Relaxed crystal structures

Ti5N4H (R-3m), relaxed in r2SCAN:
{"group": "R-3m", "cell": {"a": 2.988, "c": 36.553}, "sites": [["Ti", "3a", 0, 0, 0], ["Ti", "6c", 0, 0, 0.2013], ["Ti", "6c", 0, 0, 0.401], ["N", "6c", 0, 0, 0.1006], ["N", "6c", 0, 0, 0.2999], ["H", "3b", 0, 0, 0.5]]}

Ti3ON2 (Immm), relaxed in r2SCAN:
{"group": "Immm", "cell": {"a": 3.003, "b": 9.06, "c": 4.229}, "sites": [["O", "2a", 0, 0, 0], ["N", "4g", 0, 0.3376, 0], ["Ti", "2c", 0.5, 0.5, 0], ["Ti", "4h", 0, 0.3183, 0.5]]}

Ti4N3H (Pm-3m), relaxed in r2SCAN:
{"group": "Pm-3m", "cell": {"a": 4.219}, "sites": [["H", "1a", 0, 0, 0], ["N", "3c", 0, 0.5, 0.5], ["Ti", "1b", 0.5, 0.5, 0.5], ["Ti", "3d", 0.5, 0, 0]]}

Ti5ON4 (I4/mmm), relaxed in r2SCAN:
{"group": "I4/mmm", "cell": {"a": 2.995, "c": 21.229}, "sites": [["O", "2a", 0, 0, 0], ["Ti", "4e", 0, 0, 0.1037], ["N", "4e", 0, 0, 0.2009], ["Ti", "4e", 0, 0, 0.3011], ["N", "4e", 0, 0, 0.4009], ["Ti", "2b", 0, 0, 0.5]]}

Ti5ON4 (I4/m), relaxed in PBEsol:
{"group": "I4/m", "cell": {"a": 6.669, "c": 4.206}, "sites": [["O", "2a", 0, 0, 0], ["N", "8h", 0.1997, 0.3961, 0], ["Ti", "2b", 0, 0, 0.5], ["Ti", "8h", 0.3128, 0.1074, 0]]}

Ti5N4H (I4/m), relaxed in PBEsol:
{"group": "I4/m", "cell": {"a": 6.609, "c": 4.228}, "sites": [["H", "2a", 0, 0, 0], ["N", "8h", 0.2004, 0.3992, 0], ["Ti", "2b", 0, 0, 0.5], ["Ti", "8h", 0.3091, 0.1056, 0]]}
